Relaxed point defects in MoBe3N4 (Pmn21)

Each is one defect in a periodic cell, named by the atoms that it adds and removes. Nearby atoms may have rearranged, and its site needn't be the most stable one. Unless it was free, the lattice is the bulk crystal's, which may come from another functional.

N in place of one Mo atom (Be48Mo15N65, charge +3), loosely relaxed in r2SCAN:
128
Lattice="-5.9087 0 9.3693 5.9087 0 9.3693 -5.9087 10.2035 0" pbc="T T T"
N -1.411 1.765 1.722
N -2.891 4.18 1.731
N -4.472 6.82 1.771
N -5.909 9.362 1.814
Be -0.002 0.95 2.336
Mo -2.943 5.948 2.341
Be -4.422 8.49 2.34
Be -1.654 3.262 2.408
N -4.337 3.351 4.044
N -2.946 0.841 4.146
N -0.002 0.937 4.089
N -1.508 3.397 4.084
N -7.443 8.489 4.088
N -4.374 8.491 4.088
N -2.95 5.94 4.175
N -5.908 6.056 4.155
Be -4.396 6.876 4.639
Mo -5.909 9.374 4.649
Be -1.453 1.734 4.682
Be 1.452 1.737 4.68
Be -2.953 4.167 4.681
Mo 0.002 4.291 4.703
Be -1.462 6.856 4.713
Be -2.957 9.288 4.682
N -5.908 4.27 6.335
Be -5.907 6.008 6.314
N -4.497 1.717 6.398
N -1.429 1.743 6.434
N 1.428 1.742 6.435
N -7.332 6.846 6.418
N -4.483 6.848 6.416
N -8.86 9.287 6.448
N -2.955 9.289 6.447
N -2.99 4.171 6.454
N 0 4.264 6.547
N -1.45 6.812 6.473
N -5.909 9.372 6.5
Be -4.505 3.353 6.873
Mo -2.965 0.854 6.975
Be 0 0.935 7.014
Mo 2.964 0.855 6.973
Be -1.506 3.367 7.044
Be 1.505 3.366 7.043
Mo -2.988 5.935 7.007
Be 0.001 6.022 7.046
Be -7.385 8.487 7.017
Be -4.43 8.491 7.013
Be -1.494 8.472 7.027
N -7.089 3.435 8.664
N -4.716 3.445 8.665
N -5.908 0.899 8.771
N -2.994 0.877 8.839
N -0.001 0.933 8.778
N 2.993 0.88 8.838
N -1.588 3.404 8.8
N 1.588 3.403 8.8
N 0.002 6.01 8.811
N -10.278 8.451 8.792
N -7.444 8.475 8.776
N -4.369 8.485 8.771
N -1.538 8.451 8.792
N -8.815 5.946 8.882
N -3.004 5.949 8.882
N -5.903 3.774 9.032
Mo 0 4.243 9.343
Be -2.933 9.324 9.348
Mo 0 9.325 9.334
Mo -5.908 9.376 9.345
Be -4.486 1.609 9.379
Be 4.487 1.617 9.375
Be -1.495 1.745 9.353
Be 1.494 1.744 9.352
Be -3.041 4.245 9.382
Be 3.042 4.244 9.382
Be -1.453 6.819 9.374
Be 1.459 6.818 9.375
Be -8.88 9.318 9.354
Be -7.695 7.021 9.511
Be -4.103 7.041 9.509
N -5.936 4.864 9.97
N -1.437 1.732 11.106
N 1.432 1.728 11.106
N -4.506 1.763 11.09
N -3.022 4.186 11.101
N -1.429 6.82 11.138
N -7.35 6.9 11.144
N -4.455 6.918 11.136
N -8.869 9.299 11.114
N -2.944 9.296 11.11
N -0.002 4.27 11.207
N -5.807 4.57 11.152
N -5.909 9.392 11.183
Mo 2.956 0.843 11.672
Mo -2.964 0.853 11.674
Be -0.004 0.944 11.697
Be -4.356 3.309 11.735
Be -1.524 3.358 11.665
Be 1.514 3.357 11.663
Mo -2.96 5.949 11.706
Be 0.002 6.049 11.702
Be -7.407 8.526 11.737
Be -4.409 8.53 11.737
Be -1.482 8.488 11.71
Be -5.894 6.221 11.796
N -0.001 0.927 13.449
N -1.576 3.351 13.414
N -2.967 0.843 13.518
N -4.409 3.397 13.452
N -2.958 5.941 13.542
N -5.906 6.062 13.511
N -7.442 8.484 13.481
N -4.375 8.485 13.48
Mo -0.003 4.214 13.853
Be -1.475 1.713 14.01
Be 1.471 1.713 14.011
Be -2.962 4.165 14.045
Be -1.512 6.874 14.008
Mo -5.909 9.373 14.034
Be -4.442 6.856 14.083
Be -2.951 9.286 14.053
N -1.412 1.719 15.766
N -2.918 4.17 15.822
N -4.456 6.812 15.843
N -5.908 9.345 15.886
Be -1.403 3.355 16.24
Be 0 0.899 16.368
Mo -2.919 5.932 16.377
Be -4.413 8.471 16.397

N in place of one Mo atom (Be48Mo15N65, charge +2, atomic moments summing to 0.7 μB), loosely relaxed in r2SCAN:
128
Lattice="-5.9087 0 9.3693 5.9087 0 9.3693 -5.9087 10.2035 0" pbc="T T T"
N -1.415 1.783 1.724
N -2.92 4.174 1.735
N -4.467 6.824 1.767
N -5.907 9.373 1.82
Be -0.001 0.964 2.33
Mo -2.943 5.941 2.337
Be -4.417 8.493 2.334
Be -1.697 3.269 2.424
N -2.947 0.845 4.141
N -0.004 0.943 4.087
N -4.34 3.351 4.052
N -1.519 3.398 4.089
N -5.905 6.054 4.146
N -7.442 8.491 4.086
N -4.372 8.491 4.085
N -2.949 5.94 4.175
Be -4.398 6.873 4.638
Mo -5.907 9.379 4.641
Be -1.457 1.739 4.681
Be 1.458 1.747 4.67
Be -2.958 4.168 4.694
Mo 0.009 4.292 4.685
Be -1.458 6.855 4.708
Be -2.955 9.293 4.675
Be -5.908 6.012 6.342
N -4.499 1.733 6.411
N -1.43 1.746 6.432
N 1.423 1.744 6.427
N -5.905 4.284 6.358
N -7.329 6.851 6.412
N -4.486 6.854 6.415
N -8.86 9.291 6.446
N -2.954 9.287 6.438
N -2.994 4.176 6.465
N -0.001 4.266 6.532
N -1.449 6.814 6.47
N -5.911 9.375 6.495
Mo -2.968 0.861 6.983
Be -0.003 0.939 7.009
Mo 2.962 0.858 6.965
Be -4.526 3.369 6.979
Be -1.502 3.371 7.041
Be 1.499 3.37 7.031
Mo -2.99 5.936 7.008
Be 0.003 6.023 7.037
Be -7.388 8.487 7.013
Be -4.427 8.494 7.005
Be -1.493 8.473 7.025
N -7.166 3.359 8.625
N -5.913 0.891 8.765
N -2.989 0.877 8.84
N -0.004 0.929 8.774
N 2.984 0.874 8.828
N -4.708 3.398 8.751
N -1.584 3.401 8.792
N 1.58 3.395 8.787
N 0.004 6.012 8.801
N -10.276 8.455 8.789
N -7.442 8.462 8.777
N -4.363 8.493 8.761
N -1.536 8.455 8.787
N -8.816 5.938 8.874
N -3.006 5.948 8.882
N -5.961 3.776 9.107
Be 1.492 1.743 9.344
Be 4.482 1.705 9.333
Mo 0.002 4.241 9.335
Be -2.926 9.337 9.34
Mo 0.003 9.339 9.338
Mo -5.909 9.373 9.341
Be -4.504 1.7 9.36
Be -1.493 1.749 9.353
Be -3.089 4.215 9.381
Be 3.109 4.198 9.355
Be -1.442 6.823 9.369
Be 1.461 6.819 9.368
Be -8.882 9.316 9.357
Be -7.692 6.998 9.515
Be -4.079 7.06 9.504
N -6.189 4.66 10.087
N -1.428 1.733 11.103
N 1.431 1.727 11.102
N -4.502 1.77 11.099
N -2.941 4.187 11.104
N -1.416 6.827 11.136
N -7.337 6.88 11.148
N -4.451 6.923 11.113
N -8.865 9.297 11.114
N -2.938 9.297 11.105
N 0.012 4.268 11.199
N -5.616 4.533 11.216
N -5.907 9.388 11.179
Mo 2.961 0.847 11.663
Mo -2.969 0.863 11.663
Be -0.003 0.942 11.695
Be -4.388 3.389 11.681
Be -1.499 3.361 11.667
Be 1.505 3.362 11.663
Mo -2.95 5.947 11.688
Be 0.01 6.043 11.699
Be -7.405 8.514 11.733
Be -4.405 8.525 11.73
Be -1.476 8.491 11.706
Be -5.864 6.166 11.786
N 0.003 0.927 13.448
N -1.562 3.352 13.419
N -2.97 0.846 13.51
N -4.399 3.402 13.458
N -2.953 5.944 13.526
N -5.899 6.071 13.517
N -7.441 8.485 13.477
N -4.368 8.488 13.473
Mo 0.002 4.221 13.882
Be -1.477 1.714 14.007
Be 1.474 1.72 14.024
Be -2.957 4.169 14.038
Be -1.507 6.871 14.004
Mo -5.906 9.372 14.029
Be -4.433 6.857 14.075
Be -2.949 9.292 14.052
N -1.416 1.714 15.751
N -2.929 4.177 15.806
N -4.455 6.816 15.837
N -5.906 9.347 15.879
Be -1.406 3.36 16.286
Be -0.003 0.907 16.371
Mo -2.918 5.93 16.372
Be -4.41 8.472 16.398

N in place of one Mo atom (Be48Mo15N65, charge +4, atomic moments summing to 0.7 μB), loosely relaxed in r2SCAN:
128
Lattice="-5.9087 0 9.3693 5.9087 0 9.3693 -5.9087 10.2035 0" pbc="T T T"
N -1.425 1.769 1.731
N -2.913 4.186 1.727
N -4.477 6.827 1.768
N -5.912 9.365 1.815
Be -0.002 0.955 2.347
Mo -2.956 5.958 2.347
Be -4.427 8.5 2.342
Be -1.789 3.213 2.453
N -4.326 3.351 4.042
N -2.948 0.841 4.142
N 0.001 0.942 4.093
N -1.504 3.398 4.082
N -5.908 6.068 4.146
N -7.445 8.495 4.086
N -4.371 8.496 4.087
N -2.954 5.946 4.17
Be -4.402 6.886 4.635
Be -1.447 1.73 4.686
Be 1.461 1.724 4.698
Be -2.946 4.175 4.679
Mo 0.018 4.285 4.673
Be -1.467 6.863 4.713
Be -2.957 9.29 4.686
Mo -5.908 9.377 4.65
N -5.912 4.271 6.305
Be -5.909 6.007 6.298
N -4.499 1.727 6.397
N -1.43 1.746 6.434
N 1.428 1.738 6.446
N -2.985 4.178 6.442
N -4.484 6.848 6.412
N -7.331 6.852 6.411
N -8.864 9.297 6.446
N -2.952 9.289 6.447
N -0.001 4.272 6.513
N -1.449 6.811 6.466
N -5.91 9.374 6.5
Be -4.487 3.375 6.777
Mo -2.962 0.863 6.974
Be -0.002 0.933 7.015
Mo 2.963 0.853 6.972
Be -1.5 3.371 7.029
Be 1.504 3.368 7.027
Mo -2.994 5.938 7
Be 0.003 6.027 7.036
Be -7.387 8.498 7.011
Be -4.431 8.496 7.009
Be -1.492 8.475 7.023
N -7.146 3.399 8.61
N -4.776 3.413 8.631
N -5.914 0.897 8.781
N -2.993 0.88 8.841
N -0.002 0.933 8.778
N 2.986 0.867 8.843
N -1.569 3.407 8.791
N 1.582 3.403 8.788
N 0.006 6.008 8.804
N -1.538 8.448 8.786
N -10.277 8.454 8.788
N -7.45 8.489 8.767
N -4.369 8.488 8.761
N -5.957 3.624 8.862
N -8.815 5.949 8.884
N -2.999 5.944 8.885
Be 1.491 1.737 9.347
Mo 0.012 4.245 9.343
Be -8.883 9.331 9.347
Be -2.936 9.323 9.339
Mo 0.001 9.319 9.337
Mo -5.909 9.374 9.338
Be -4.477 1.567 9.405
Be 4.463 1.576 9.394
Be -1.492 1.742 9.353
Be -2.906 4.294 9.417
Be 2.983 4.263 9.385
Be -1.446 6.823 9.367
Be 1.456 6.824 9.367
Be -7.738 7.06 9.513
Be -4.078 7.06 9.502
N -6.077 4.822 10.392
N -4.491 1.748 11.101
N -1.428 1.73 11.104
N 1.433 1.726 11.104
N -2.976 4.186 11.11
N -1.431 6.824 11.134
N -7.367 6.931 11.141
N -4.474 6.912 11.115
N -8.874 9.3 11.11
N -2.944 9.283 11.103
N 0.006 4.274 11.215
N -5.91 9.391 11.179
N -5.612 4.274 11.279
Mo -2.951 0.842 11.683
Mo 2.945 0.825 11.672
Be -0.001 0.94 11.695
Be -1.497 3.349 11.668
Be 1.5 3.354 11.658
Mo -2.958 5.959 11.711
Be 0 6.058 11.705
Be -4.398 8.547 11.726
Be -1.479 8.493 11.712
Be -7.427 8.562 11.739
Be -4.254 3.267 11.795
Be -5.911 6.519 11.848
N 0.004 0.928 13.447
N -1.568 3.348 13.415
N -2.958 0.839 13.525
N -4.373 3.375 13.496
N -2.953 5.946 13.533
N -5.905 6.069 13.469
N -7.438 8.488 13.481
N -4.375 8.485 13.47
Mo 0.004 4.225 13.827
Be -1.467 1.707 14.007
Be 1.471 1.712 14.004
Be -1.507 6.885 14.004
Mo -5.905 9.378 14.037
Be -2.95 4.163 14.05
Be -4.435 6.864 14.081
Be -2.951 9.288 14.052
N -1.412 1.72 15.763
N -2.926 4.183 15.809
N -4.456 6.814 15.833
N -5.907 9.352 15.888
Be -1.437 3.368 16.144
Be -0.001 0.905 16.371
Mo -2.912 5.943 16.372
Be -4.414 8.477 16.394

Be in place of one N atom (Be49Mo16N63, charge +1), loosely relaxed in r2SCAN:
128
Lattice="-5.9087 0 9.3693 5.9087 0 9.3693 -5.9087 10.2035 0" pbc="T T T"
N -1.347 1.804 1.744
N -2.985 4.188 1.765
N -4.493 6.844 1.765
N -5.908 9.382 1.835
Mo -2.963 5.969 2.316
Be -4.445 8.481 2.348
Be -0.001 0.811 2.425
Be -1.732 3.34 2.436
N -2.953 0.849 4.127
N -0.001 0.93 4.124
N -4.385 3.389 4.121
N -1.557 3.388 4.094
N -5.909 6.023 4.134
N -7.437 8.475 4.106
N -4.382 8.475 4.105
N -2.959 5.961 4.167
Mo -0.002 4.272 4.633
Be -1.468 1.734 4.685
Be 1.464 1.735 4.685
Be -2.965 4.205 4.699
Be -4.443 6.838 4.698
Be -1.492 6.856 4.695
Be -2.96 9.282 4.673
Mo -5.91 9.354 4.677
N -4.471 1.719 6.423
N -1.421 1.739 6.436
N 1.419 1.739 6.435
N -2.936 4.191 6.432
N -1.418 6.855 6.436
N -8.86 9.286 6.438
N -2.958 9.285 6.437
N -0.002 4.276 6.478
N -7.336 6.841 6.451
N -4.483 6.841 6.451
N -5.91 9.365 6.527
N -5.912 4.236 6.604
Mo -2.943 0.841 7.001
Mo 2.941 0.84 7
Be -0.001 0.937 7.029
Be -4.336 3.341 6.986
Be -1.481 3.382 7.018
Be 1.479 3.381 7.017
Mo -2.947 5.957 7.004
Be -0.001 6.06 7.024
Be -7.397 8.476 7.036
Be -4.421 8.475 7.036
Be -1.481 8.487 7.02
Be -5.91 6.12 7.073
N -4.247 3.334 8.734
N -0.001 0.931 8.787
N -5.909 0.959 8.779
N -1.507 3.374 8.779
N 1.506 3.375 8.778
N 0 6.046 8.779
N -5.908 6.075 8.826
N -10.284 8.489 8.787
N -7.444 8.479 8.791
N -4.375 8.479 8.79
N -1.535 8.489 8.787
N -2.942 0.824 8.868
N 2.939 0.823 8.868
Mo -5.912 4.156 8.899
N -8.875 5.952 8.858
N -2.943 5.952 8.859
Be -4.383 1.737 9.281
Be 4.382 1.735 9.278
Mo -0.001 4.278 9.346
Mo -5.909 9.362 9.334
Mo -0.001 9.381 9.32
Be -1.456 1.734 9.354
Be 1.455 1.734 9.354
Be -2.933 4.187 9.364
Be 2.931 4.187 9.363
Be -7.351 6.819 9.369
Be -4.466 6.818 9.369
Be -1.465 6.844 9.361
Be 1.464 6.844 9.361
Be -8.858 9.28 9.361
Be -2.961 9.28 9.362
Be -5.908 2.637 10.725
N -1.425 1.741 11.133
N 1.426 1.741 11.133
N -4.56 1.806 11.118
N -2.924 4.189 11.135
N -1.416 6.845 11.135
N -7.331 6.861 11.138
N -4.487 6.861 11.138
N -8.881 9.291 11.139
N -2.936 9.291 11.14
N -0.001 4.275 11.21
N -5.909 9.38 11.199
Mo -2.966 0.861 11.641
Mo 2.967 0.859 11.64
Be 0 0.921 11.71
Be -1.453 3.394 11.72
Be 1.452 3.394 11.72
Mo -2.946 5.97 11.685
Be 0 6.024 11.732
Be -7.403 8.516 11.712
Be -4.413 8.516 11.713
Be -1.464 8.482 11.718
Be -4.179 3.344 11.807
Be -5.909 6.381 11.803
N -5.909 6.037 13.439
N -2.96 0.849 13.496
N -0.001 0.937 13.462
N -4.358 3.391 13.463
N -1.525 3.39 13.492
N -2.951 5.96 13.536
N -7.44 8.487 13.467
N -4.379 8.487 13.467
Be -1.477 1.735 14.032
Be 1.475 1.734 14.033
Be -2.951 9.283 14.042
Mo -5.909 9.38 14.031
Be -2.948 4.204 14.067
Mo 0 4.261 14.083
Be -1.467 6.838 14.067
Be -4.418 6.856 14.064
N -1.44 1.718 15.791
N -2.976 4.191 15.799
N -4.491 6.854 15.805
N -5.909 9.382 15.887
Be -0.001 0.943 16.377
Be -1.576 3.341 16.351
Mo -2.964 5.957 16.373
Be -4.428 8.487 16.389
N -1.662 3.334 18.102

Be in place of one N atom (Be49Mo16N63, charge +3), loosely relaxed in r2SCAN:
128
Lattice="-5.9087 0 9.3693 5.9087 0 9.3693 -5.9087 10.2035 0" pbc="T T T"
N -1.354 1.785 1.743
N -2.981 4.177 1.754
N -4.486 6.831 1.768
N -5.909 9.362 1.833
Mo -2.962 5.955 2.325
Be 0 0.79 2.434
Be -1.764 3.306 2.433
Be -4.437 8.466 2.355
N -2.954 0.837 4.131
N 0.001 0.911 4.12
N -4.385 3.377 4.115
N -1.529 3.385 4.077
N -5.909 6.004 4.128
N -7.435 8.461 4.105
N -4.382 8.461 4.105
N -2.958 5.943 4.166
Be -1.449 1.725 4.686
Be 1.45 1.725 4.686
Be -2.955 4.194 4.696
Mo 0 4.271 4.663
Be -4.43 6.831 4.692
Be -1.486 6.845 4.697
Mo -5.909 9.339 4.686
Be -2.96 9.252 4.684
N -4.471 1.719 6.431
N -1.421 1.729 6.427
N 1.422 1.729 6.427
N -2.939 4.177 6.433
N -1.426 6.834 6.443
N -8.86 9.274 6.439
N -2.956 9.274 6.438
N 0 4.271 6.498
N -7.334 6.832 6.45
N -4.483 6.832 6.45
N -5.908 9.354 6.528
N -5.91 4.253 6.589
Mo -2.941 0.829 6.991
Mo 2.941 0.829 6.99
Be 0 0.928 7.029
Be -4.338 3.337 6.96
Be -1.484 3.365 7.025
Be 1.484 3.365 7.024
Mo -2.948 5.944 7.017
Be 0 6.045 7.042
Be -5.909 6.102 6.964
Be -7.398 8.472 7.038
Be -4.419 8.472 7.038
Be -1.48 8.478 7.026
N 0 0.92 8.783
N -5.908 0.959 8.795
N -4.302 3.333 8.777
N -1.514 3.363 8.78
N 1.515 3.363 8.779
N 0.001 6.027 8.79
N -10.295 8.476 8.791
N -7.444 8.471 8.79
N -4.374 8.471 8.79
N -1.523 8.476 8.792
N -2.942 0.816 8.855
N 2.941 0.816 8.855
Mo -5.907 4.24 8.86
N -8.868 5.938 8.862
N -2.949 5.939 8.863
N -5.909 6.057 8.899
Be -4.363 1.694 9.259
Be 4.363 1.695 9.257
Mo 0 4.259 9.346
Mo -5.909 9.358 9.339
Mo 0 9.369 9.336
Be -1.456 1.719 9.352
Be 1.457 1.719 9.351
Be -2.931 4.173 9.371
Be 2.933 4.173 9.37
Be -7.395 6.841 9.387
Be -4.423 6.84 9.388
Be -1.459 6.829 9.368
Be 1.459 6.829 9.367
Be -8.858 9.272 9.358
Be -2.96 9.272 9.358
Be -5.909 2.562 10.649
N -1.433 1.715 11.133
N 1.434 1.715 11.133
N -4.554 1.785 11.113
N -2.927 4.177 11.125
N -1.422 6.831 11.138
N -7.338 6.859 11.136
N -4.479 6.859 11.136
N -8.872 9.287 11.132
N -2.945 9.287 11.132
N 0 4.257 11.209
N -5.909 9.37 11.2
Mo -2.965 0.839 11.665
Mo 2.965 0.839 11.665
Be 0 0.904 11.715
Be -1.449 3.374 11.708
Be 1.45 3.374 11.707
Mo -2.946 5.955 11.695
Be 0 6.009 11.715
Be -7.399 8.51 11.719
Be -4.418 8.51 11.719
Be -1.471 8.467 11.725
Be -4.145 3.306 11.802
Be -5.908 6.415 11.818
N -4.38 3.385 13.446
N -5.908 6.026 13.442
N -2.955 0.837 13.5
N 0.001 0.924 13.469
N -1.522 3.377 13.484
N -2.951 5.944 13.535
N -7.437 8.475 13.472
N -4.38 8.476 13.472
Be -1.46 1.722 14.037
Be 1.462 1.721 14.037
Mo -5.908 9.367 14.041
Be -2.953 4.193 14.065
Mo 0.001 4.253 14.058
Be -4.422 6.845 14.067
Be -1.478 6.831 14.062
Be -2.948 9.253 14.053
N -1.437 1.718 15.799
N -2.969 4.177 15.802
N -4.483 6.834 15.811
N -5.909 9.375 15.893
Be -1.571 3.337 16.329
Be 0 0.93 16.379
Mo -2.961 5.945 16.385
Be -4.428 8.477 16.395
N -1.605 3.332 18.144

Be in place of one N atom (Be49Mo16N63, charge +5), loosely relaxed in r2SCAN:
128
Lattice="-5.9087 0 9.3693 5.9087 0 9.3693 -5.9087 10.2035 0" pbc="T T T"
N -1.358 1.8 1.737
N -2.965 4.167 1.779
N -4.476 6.826 1.777
N -5.908 9.363 1.841
Mo -2.946 5.953 2.332
Be -4.43 8.458 2.365
Be 0 0.81 2.496
Be -1.825 3.24 2.482
N -2.953 0.838 4.133
N 0 0.914 4.141
N -4.372 3.377 4.13
N -1.514 3.39 4.08
N -5.909 6.02 4.133
N -7.437 8.469 4.104
N -4.38 8.469 4.104
N -2.947 5.948 4.171
Be -1.441 1.725 4.695
Be 1.441 1.725 4.695
Be -2.938 4.214 4.698
Mo -0.001 4.276 4.694
Be -4.409 6.847 4.685
Be -1.483 6.849 4.711
Be -2.957 9.25 4.681
Mo -5.908 9.335 4.694
N -4.471 1.713 6.44
N -1.417 1.734 6.431
N 1.418 1.734 6.431
N -2.929 4.181 6.439
N -7.356 6.86 6.432
N -4.462 6.86 6.431
N -8.866 9.273 6.438
N -2.951 9.273 6.438
N 0 4.273 6.529
N -1.422 6.838 6.461
N -5.908 9.357 6.535
N -5.909 4.225 6.568
Be -4.288 3.309 6.83
Mo -2.926 0.821 6.975
Mo 2.927 0.822 6.976
Be 0 0.928 7.036
Be -1.476 3.369 7.045
Be 1.477 3.369 7.044
Mo -2.944 5.957 7.025
Be -5.909 6.296 6.962
Be -7.408 8.492 7.041
Be -4.409 8.491 7.041
Be -1.468 8.487 7.038
Be 0 6.037 7.064
Mo -5.908 4.3 8.497
N -2.91 0.811 8.846
N 2.91 0.812 8.847
N 0 0.925 8.788
N -1.529 3.372 8.804
N 1.53 3.372 8.803
N 0 6.017 8.816
N -5.909 6.083 8.815
N -10.304 8.481 8.809
N -7.443 8.471 8.79
N -4.374 8.472 8.79
N -1.513 8.481 8.809
N -5.908 1.029 8.859
N -7.437 3.375 8.88
N -4.379 3.376 8.879
N -8.863 5.941 8.87
N -2.954 5.942 8.871
Be -4.243 1.701 9.22
Be 4.244 1.701 9.22
Mo -5.909 9.36 9.34
Be -1.441 1.717 9.355
Be 1.442 1.717 9.355
Be -2.935 4.205 9.407
Be 2.936 4.204 9.408
Mo 0.001 4.252 9.37
Be -7.392 6.848 9.39
Be -4.424 6.848 9.39
Be -1.461 6.827 9.384
Be 1.462 6.826 9.384
Be -8.85 9.267 9.36
Be -2.967 9.268 9.361
Mo 0 9.372 9.359
Be -5.909 2.059 10.234
N -1.437 1.706 11.145
N 1.437 1.706 11.144
N -4.551 1.801 11.106
N -2.943 4.167 11.148
N -7.321 6.846 11.134
N -4.495 6.848 11.134
N -1.432 6.826 11.147
N -8.864 9.277 11.137
N -2.952 9.277 11.137
N -0.001 4.252 11.249
N -5.909 9.364 11.201
Mo -2.961 0.821 11.665
Mo 2.961 0.821 11.665
Be 0 0.885 11.722
Be -1.459 3.365 11.701
Be 1.458 3.364 11.702
Mo -2.962 5.953 11.701
Be 0 6.025 11.702
Be -7.389 8.506 11.721
Be -4.427 8.507 11.721
Be -1.478 8.459 11.735
Be -4.084 3.24 11.851
Be -5.908 6.459 11.857
N -4.396 3.391 13.447
N -2.957 0.838 13.501
N 0 0.92 13.476
N -1.537 3.377 13.5
N -2.962 5.948 13.54
N -5.908 6.022 13.456
N -7.428 8.475 13.479
N -4.389 8.475 13.48
Be -1.459 1.707 14.029
Be 1.459 1.707 14.03
Mo 0 4.262 13.974
Be -2.972 4.214 14.066
Be -4.425 6.849 14.081
Be -1.499 6.847 14.055
Be -2.951 9.25 14.05
Mo -5.909 9.368 14.063
N -1.437 1.712 15.809
N -2.979 4.181 15.807
N -4.486 6.837 15.83
N -5.909 9.397 15.928
Be -1.62 3.309 16.198
Be 0.001 0.942 16.4
Mo -2.964 5.957 16.393
Be -4.44 8.487 16.407

Be in place of one N atom (Be49Mo16N63, charge -1), loosely relaxed in r2SCAN:
128
Lattice="-5.9087 0 9.3693 5.9087 0 9.3693 -5.9087 10.2035 0" pbc="T T T"
N -1.332 1.815 1.736
N -2.981 4.178 1.772
N -4.495 6.828 1.765
N -5.908 9.376 1.836
Mo -2.963 5.959 2.317
Be -4.443 8.468 2.345
Be -0.001 0.824 2.411
Be -1.71 3.337 2.446
N -2.95 0.834 4.123
N -0.001 0.921 4.12
N -4.375 3.362 4.126
N -1.56 3.371 4.108
N -5.909 6.034 4.138
N -7.439 8.47 4.104
N -4.378 8.47 4.103
N -2.96 5.949 4.173
Mo 0 4.255 4.626
Be -1.482 1.714 4.683
Be 1.48 1.714 4.681
Be -2.974 4.178 4.706
Be -4.449 6.832 4.696
Be -1.486 6.845 4.697
Mo -5.909 9.344 4.671
Be -2.958 9.293 4.665
N -4.472 1.694 6.423
N -1.416 1.726 6.437
N 1.418 1.727 6.435
N -2.929 4.175 6.436
N -7.327 6.838 6.449
N -4.49 6.838 6.449
N -1.406 6.839 6.438
N -8.854 9.267 6.439
N -2.962 9.269 6.438
N -0.001 4.259 6.484
N -5.908 9.357 6.524
N -5.907 4.231 6.657
Mo -2.945 0.828 7.001
Mo 2.945 0.829 7.001
Be 0.001 0.929 7.029
Be -4.323 3.322 7.026
Be -1.478 3.363 7.025
Be 1.479 3.363 7.024
Mo -2.949 5.948 6.99
Be 0 6.036 7.023
Be -7.398 8.468 7.033
Be -4.418 8.469 7.033
Be -1.482 8.469 7.016
Be -5.908 6.114 7.066
N -4.227 3.29 8.715
N -5.908 0.934 8.775
N 0.001 0.918 8.788
N -1.506 3.356 8.786
N 1.507 3.358 8.785
Mo -5.908 4.222 8.823
N 0.001 6.033 8.784
N -5.909 6.109 8.827
N -10.278 8.471 8.783
N -7.45 8.475 8.791
N -4.366 8.475 8.791
N -1.539 8.471 8.783
N -2.944 0.803 8.886
N 2.944 0.803 8.886
N -8.869 5.938 8.857
N -2.949 5.938 8.858
Be -4.385 1.731 9.285
Be 4.385 1.732 9.286
Mo 0 4.259 9.349
Mo -5.908 9.35 9.333
Mo 0 9.358 9.315
Be -1.46 1.72 9.364
Be 1.461 1.721 9.364
Be -2.948 4.156 9.363
Be 2.949 4.158 9.362
Be -7.368 6.82 9.368
Be -4.45 6.82 9.368
Be -1.468 6.826 9.356
Be 1.469 6.826 9.356
Be -8.862 9.272 9.365
Be -2.955 9.272 9.365
Be -5.909 2.673 10.708
N -1.413 1.738 11.133
N 1.414 1.739 11.134
N -4.577 1.815 11.106
N -2.926 4.177 11.142
N -1.413 6.828 11.134
N -7.328 6.852 11.136
N -4.489 6.853 11.136
N -8.88 9.258 11.139
N -2.934 9.258 11.14
N 0 4.266 11.216
N -5.908 9.369 11.205
Mo -2.966 0.845 11.607
Mo 2.964 0.844 11.608
Be 0 0.918 11.712
Be -1.449 3.375 11.742
Be 1.451 3.377 11.741
Mo -2.946 5.959 11.686
Be -0.001 6.009 11.742
Be -7.403 8.506 11.713
Be -4.413 8.506 11.713
Be -1.465 8.467 11.714
Be -4.2 3.339 11.812
Be -5.909 6.354 11.802
N -5.908 6.032 13.444
N -2.962 0.836 13.489
N 0 0.927 13.466
N -4.352 3.373 13.475
N -1.534 3.364 13.494
N -2.949 5.949 13.541
N -7.443 8.475 13.469
N -4.374 8.474 13.469
Be -1.49 1.722 14.027
Be 1.491 1.719 14.027
Be -2.952 9.293 14.034
Mo -5.908 9.37 14.022
Be -2.935 4.178 14.075
Mo 0.001 4.259 14.098
Be -4.422 6.845 14.065
Be -1.46 6.832 14.065
N -1.435 1.695 15.792
N -2.978 4.175 15.805
N -4.502 6.839 15.807
N -5.909 9.366 15.883
Be 0.001 0.922 16.377
Be -1.583 3.323 16.395
Mo -2.96 5.948 16.359
Be -4.426 8.469 16.385
N -1.68 3.291 18.085
